Relaxed structures: P-3m1 MgO2H2(0001) on P-3m1 CaMg2Sb2(0001)

9 cells of MgO2H2(0001) on 4 of CaMg2Sb2(0001), with [2-1-10] along [11-20]; the film is strained by −0.6% and −0.6% in the plane and +0.6% along its normal. The learned potential PET-MAD placed the film on the substrate, for up to three pairs of terminations. DFT then relaxed up to 6 Å on each side of the interface, with the rest of the substrate held and the rest of the film rigid, and the same atoms of each slab alone.

The interface (12 Ca, 72 H, 60 Mg, 72 O and 24 Sb atoms), relaxed in r2SCAN+rVV10:
240
Lattice="9.3036 0 0 -4.6518 8.0572 0 0 0 53.76" pbc="T T F"
Mg 2.323 1.347 7.062
Mg 6.975 1.347 7.062
Mg -0.003 5.376 7.062
Mg 4.649 5.376 7.062
Sb -0.001 2.689 7.656
Sb 4.651 2.689 7.656
Sb -2.327 6.717 7.656
Sb 2.325 6.717 7.656
Ca 0.004 0.002 9.613
Ca 4.655 0.002 9.613
Ca -2.322 4.031 9.613
Ca 2.33 4.031 9.613
Sb 2.326 1.343 11.439
Sb 6.978 1.343 11.439
Sb 0 5.371 11.439
Sb 4.652 5.371 11.439
Mg 0 2.686 12.367
Mg 4.652 2.686 12.367
Mg -2.326 6.714 12.367
Mg 2.326 6.714 12.367
Mg 2.326 1.343 14.345
Mg 6.978 1.343 14.345
Mg 0 5.371 14.345
Mg 4.652 5.371 14.345
Sb 0 2.686 15.272
Sb 4.652 2.686 15.272
Sb -2.326 6.714 15.272
Sb 2.326 6.714 15.272
Ca 0 0 17.125
Ca 4.652 0 17.125
Ca -2.326 4.029 17.125
Ca 2.326 4.029 17.125
Sb 2.326 1.343 18.977
Sb 6.978 1.343 18.977
Sb 0 5.371 18.977
Sb 4.652 5.371 18.977
Mg 0 2.686 19.905
Mg 4.652 2.686 19.905
Mg -2.326 6.714 19.905
Mg 2.326 6.714 19.905
Mg 2.326 1.343 21.883
Mg 6.978 1.343 21.883
Mg 0 5.371 21.883
Mg 4.652 5.371 21.883
Sb -0.001 2.684 22.768
Sb 4.651 2.69 22.782
Sb -2.33 6.708 22.836
Sb 2.327 6.709 22.837
Ca -0.007 0.091 24.65
Ca 4.644 0.08 24.619
Ca 2.313 3.929 24.634
Ca 6.988 3.928 24.639
Sb 2.261 1.374 26.54
Sb 7.004 1.371 26.543
Sb -0.002 5.093 26.509
Sb 4.647 5.322 26.592
Mg -2.218 6.691 26.793
Mg 2.21 6.689 26.791
Mg 4.631 2.555 27.519
Mg -0.022 2.363 28.215
H -0.032 0.062 28.852
H 3.022 0.579 28.869
H 6.228 0.581 28.869
H -1.951 3.47 28.857
H 1.871 3.52 28.862
H -0.03 5.838 28.905
H 3.352 5.809 28.923
H 5.905 5.817 28.922
H 4.621 4.111 29.061
O -0.029 0.641 29.629
O 4.624 3.274 29.576
O -1.494 3.196 29.667
O 1.432 3.205 29.667
O 3.099 0.526 29.838
O 6.148 0.528 29.838
O -3.168 5.883 29.866
O -0.032 5.916 29.877
O 3.111 5.878 29.864
Mg 1.555 1.398 30.769
Mg 4.623 1.377 30.841
Mg 7.691 1.397 30.775
Mg -0.031 4.169 30.833
Mg -1.573 6.798 30.818
Mg 1.513 6.797 30.811
Mg 3.053 4.113 30.892
Mg 6.193 4.113 30.883
Mg 4.623 6.769 30.938
O -0.028 2.313 31.75
O 3.077 2.327 31.84
O 6.166 2.329 31.841
O -1.587 4.988 31.913
O 1.527 4.99 31.912
O 4.623 4.954 31.943
O -3.144 7.708 31.89
O -0.029 7.69 31.938
O 3.083 7.705 31.889
H -0.015 2.258 32.709
H 3.026 2.332 32.801
H 6.198 2.357 32.801
H 3.027 7.742 32.848
H -3.104 7.772 32.849
H 4.638 4.882 32.902
H -1.627 5.001 32.873
H 1.549 5.033 32.872
H -0.014 7.634 32.896
H -0.045 0.479 33.467
H 3.134 0.509 33.468
H 6.122 0.533 33.467
H 4.606 3.143 33.469
H -1.536 3.221 33.468
H 1.485 3.249 33.468
H -3.161 5.937 33.467
H -0.047 5.865 33.466
H 3.113 5.912 33.467
O -0.031 0.52 34.427
O 3.07 0.52 34.427
O 6.171 0.52 34.427
O -1.582 3.206 34.427
O 1.519 3.206 34.427
O 4.621 3.206 34.427
O -3.132 5.892 34.427
O -0.031 5.892 34.427
O 3.07 5.892 34.427
Mg 1.519 1.415 35.471
Mg 4.621 1.415 35.471
Mg 7.722 1.415 35.471
Mg -0.031 4.101 35.471
Mg 3.07 4.101 35.471
Mg 6.171 4.101 35.471
Mg -1.582 6.787 35.471
Mg 1.519 6.787 35.471
Mg 4.621 6.787 35.471
O -0.031 2.311 36.516
O 3.07 2.311 36.516
O 6.171 2.311 36.516
O -1.582 4.996 36.516
O 1.52 4.996 36.516
O 4.621 4.996 36.516
O -3.132 7.682 36.516
O -0.031 7.682 36.516
O 3.07 7.682 36.516
H -0.031 2.311 37.48
H 3.07 2.311 37.48
H 6.171 2.311 37.48
H -1.581 4.996 37.48
H 1.52 4.996 37.48
H 4.621 4.996 37.48
H -3.132 7.682 37.48
H -0.031 7.682 37.48
H 3.07 7.682 37.48
H -0.031 0.52 38.064
H 3.07 0.52 38.064
H 6.171 0.52 38.064
H -1.581 3.206 38.064
H 1.52 3.206 38.064
H 4.621 3.206 38.064
H -3.132 5.892 38.064
H -0.031 5.892 38.064
H 3.07 5.892 38.064
O -0.031 0.52 39.028
O 3.07 0.52 39.028
O 6.171 0.52 39.028
O -1.582 3.206 39.028
O 1.519 3.206 39.028
O 4.621 3.206 39.028
O -3.132 5.892 39.028
O -0.031 5.892 39.028
O 3.07 5.892 39.028
Mg 1.519 1.415 40.073
Mg 4.621 1.415 40.073
Mg 7.722 1.415 40.073
Mg -0.031 4.101 40.073
Mg 3.07 4.101 40.073
Mg 6.171 4.101 40.073
Mg -1.582 6.787 40.073
Mg 1.519 6.787 40.073
Mg 4.621 6.787 40.073
O -0.031 2.311 41.117
O 3.07 2.311 41.117
O 6.171 2.311 41.117
O -1.582 4.996 41.117
O 1.52 4.996 41.117
O 4.621 4.996 41.117
O -3.132 7.682 41.117
O -0.031 7.682 41.117
O 3.07 7.682 41.117
H -0.031 2.311 42.082
H 3.07 2.311 42.082
H 6.171 2.311 42.082
H -1.581 4.996 42.082
H 1.52 4.996 42.082
H 4.621 4.996 42.082
H -3.132 7.682 42.082
H -0.031 7.682 42.082
H 3.07 7.682 42.082
H -0.036 0.518 42.709
H 3.065 0.518 42.709
H 6.166 0.518 42.709
H -1.587 3.204 42.709
H 1.515 3.204 42.709
H 4.616 3.204 42.709
H -3.137 5.89 42.709
H -0.036 5.89 42.709
H 3.065 5.89 42.709
O -0.03 0.516 43.667
O 3.072 0.516 43.667
O 6.173 0.516 43.667
O -1.58 3.201 43.667
O 1.521 3.201 43.667
O 4.622 3.201 43.667
O -3.131 5.887 43.667
O -0.03 5.887 43.667
O 3.072 5.887 43.667
Mg 1.52 1.412 44.718
Mg 4.621 1.412 44.718
Mg 7.722 1.412 44.718
Mg -0.031 4.098 44.718
Mg 3.07 4.098 44.718
Mg 6.171 4.098 44.718
Mg -1.582 6.783 44.718
Mg 1.52 6.783 44.718
Mg 4.621 6.783 44.718
O -0.031 2.307 45.746
O 3.07 2.307 45.746
O 6.172 2.307 45.746
O -1.581 4.992 45.746
O 1.52 4.992 45.746
O 4.621 4.992 45.746
O -3.132 7.678 45.746
O -0.031 7.678 45.746
O 3.07 7.678 45.746
H -0.026 2.304 46.701
H 3.075 2.304 46.701
H 6.177 2.304 46.701
H -1.576 4.99 46.701
H 1.525 4.99 46.701
H 4.626 4.99 46.701
H -3.127 7.675 46.701
H -0.026 7.675 46.701
H 3.075 7.675 46.701

The strained slab of P-3m1 MgO2H2(0001) alone (72 H, 36 Mg and 72 O atoms), relaxed in r2SCAN+rVV10:
180
Lattice="9.3036 0 0 -4.6518 8.0572 0 0 0 32" pbc="T T F"
H -0.035 0.514 7.068
H 3.066 0.514 7.068
H 6.167 0.514 7.068
H -1.586 3.2 7.068
H 1.515 3.2 7.068
H 4.616 3.2 7.068
H -3.137 5.886 7.068
H -0.035 5.886 7.068
H 3.066 5.886 7.068
O -0.037 0.517 8.024
O 3.065 0.517 8.024
O 6.166 0.517 8.024
O -1.587 3.203 8.024
O 1.514 3.203 8.024
O 4.615 3.203 8.024
O -3.138 5.888 8.024
O -0.037 5.888 8.024
O 3.065 5.888 8.024
Mg 1.514 1.412 9.059
Mg 4.615 1.412 9.059
Mg 7.716 1.412 9.059
Mg -0.037 4.098 9.059
Mg 3.064 4.098 9.059
Mg 6.166 4.098 9.059
Mg -1.587 6.783 9.059
Mg 1.514 6.783 9.059
Mg 4.615 6.783 9.059
O -0.037 2.307 10.106
O 3.064 2.307 10.106
O 6.166 2.307 10.106
O -1.587 4.993 10.106
O 1.514 4.993 10.106
O 4.615 4.993 10.106
O -3.138 7.679 10.106
O -0.037 7.679 10.106
O 3.064 7.679 10.106
H -0.036 2.307 11.066
H 3.065 2.307 11.066
H 6.166 2.307 11.066
H -1.587 4.992 11.066
H 1.514 4.993 11.066
H 4.615 4.993 11.066
H -3.138 7.678 11.066
H -0.036 7.678 11.066
H 3.065 7.678 11.066
H -0.035 0.516 11.692
H 3.066 0.516 11.692
H 6.167 0.516 11.692
H -1.586 3.201 11.692
H 1.515 3.201 11.692
H 4.616 3.201 11.692
H -3.137 5.887 11.692
H -0.036 5.887 11.692
H 3.066 5.887 11.692
O -0.035 0.515 12.652
O 3.066 0.515 12.652
O 6.167 0.515 12.652
O -1.586 3.201 12.652
O 1.516 3.201 12.652
O 4.617 3.201 12.652
O -3.136 5.886 12.652
O -0.035 5.886 12.652
O 3.066 5.886 12.652
Mg 1.516 1.41 13.697
Mg 4.617 1.41 13.697
Mg 7.718 1.41 13.697
Mg -0.035 4.096 13.697
Mg 3.066 4.096 13.697
Mg 6.167 4.096 13.697
Mg -1.586 6.782 13.697
Mg 1.516 6.782 13.697
Mg 4.617 6.782 13.697
O -0.035 2.305 14.741
O 3.066 2.305 14.741
O 6.167 2.305 14.741
O -1.586 4.991 14.741
O 1.516 4.991 14.741
O 4.617 4.991 14.741
O -3.136 7.677 14.741
O -0.035 7.677 14.741
O 3.066 7.677 14.741
H -0.035 2.305 15.706
H 3.066 2.305 15.706
H 6.168 2.305 15.706
H -1.585 4.991 15.706
H 1.516 4.991 15.706
H 4.617 4.991 15.706
H -3.136 7.677 15.706
H -0.035 7.677 15.706
H 3.066 7.677 15.706
H -0.035 0.515 16.289
H 3.066 0.515 16.289
H 6.168 0.515 16.289
H -1.585 3.201 16.289
H 1.516 3.201 16.289
H 4.617 3.201 16.289
H -3.136 5.886 16.289
H -0.035 5.886 16.289
H 3.066 5.886 16.289
O -0.035 0.515 17.254
O 3.066 0.515 17.254
O 6.167 0.515 17.254
O -1.586 3.201 17.254
O 1.516 3.201 17.254
O 4.617 3.201 17.254
O -3.136 5.886 17.254
O -0.035 5.886 17.254
O 3.066 5.886 17.254
Mg 1.516 1.41 18.299
Mg 4.617 1.41 18.299
Mg 7.718 1.41 18.299
Mg -0.035 4.096 18.299
Mg 3.066 4.096 18.299
Mg 6.167 4.096 18.299
Mg -1.586 6.782 18.299
Mg 1.516 6.782 18.299
Mg 4.617 6.782 18.299
O -0.035 2.305 19.343
O 3.066 2.305 19.343
O 6.167 2.305 19.343
O -1.586 4.991 19.343
O 1.516 4.991 19.343
O 4.617 4.991 19.343
O -3.136 7.677 19.343
O -0.035 7.677 19.343
O 3.066 7.677 19.343
H -0.035 2.305 20.308
H 3.066 2.305 20.308
H 6.168 2.305 20.308
H -1.585 4.991 20.308
H 1.516 4.991 20.308
H 4.617 4.991 20.308
H -3.136 7.677 20.308
H -0.035 7.677 20.308
H 3.066 7.677 20.308
H -0.04 0.513 20.934
H 3.061 0.513 20.934
H 6.163 0.513 20.934
H -1.59 3.199 20.934
H 1.511 3.199 20.934
H 4.612 3.199 20.934
H -3.141 5.885 20.934
H -0.04 5.885 20.934
H 3.061 5.885 20.934
O -0.034 0.51 21.893
O 3.068 0.51 21.893
O 6.169 0.51 21.893
O -1.584 3.196 21.893
O 1.517 3.196 21.893
O 4.618 3.196 21.893
O -3.135 5.882 21.893
O -0.033 5.882 21.893
O 3.068 5.882 21.893
Mg 1.516 1.407 22.943
Mg 4.617 1.407 22.943
Mg 7.718 1.407 22.943
Mg -0.035 4.092 22.943
Mg 3.066 4.092 22.943
Mg 6.168 4.092 22.943
Mg -1.585 6.778 22.943
Mg 1.516 6.778 22.943
Mg 4.617 6.778 22.943
O -0.035 2.301 23.972
O 3.066 2.301 23.972
O 6.168 2.301 23.972
O -1.585 4.987 23.972
O 1.516 4.987 23.972
O 4.617 4.987 23.972
O -3.136 7.673 23.972
O -0.035 7.673 23.972
O 3.066 7.673 23.972
H -0.03 2.299 24.926
H 3.072 2.299 24.926
H 6.173 2.299 24.926
H -1.58 4.984 24.926
H 1.521 4.984 24.926
H 4.622 4.984 24.926
H -3.131 7.67 24.926
H -0.03 7.67 24.926
H 3.072 7.67 24.926
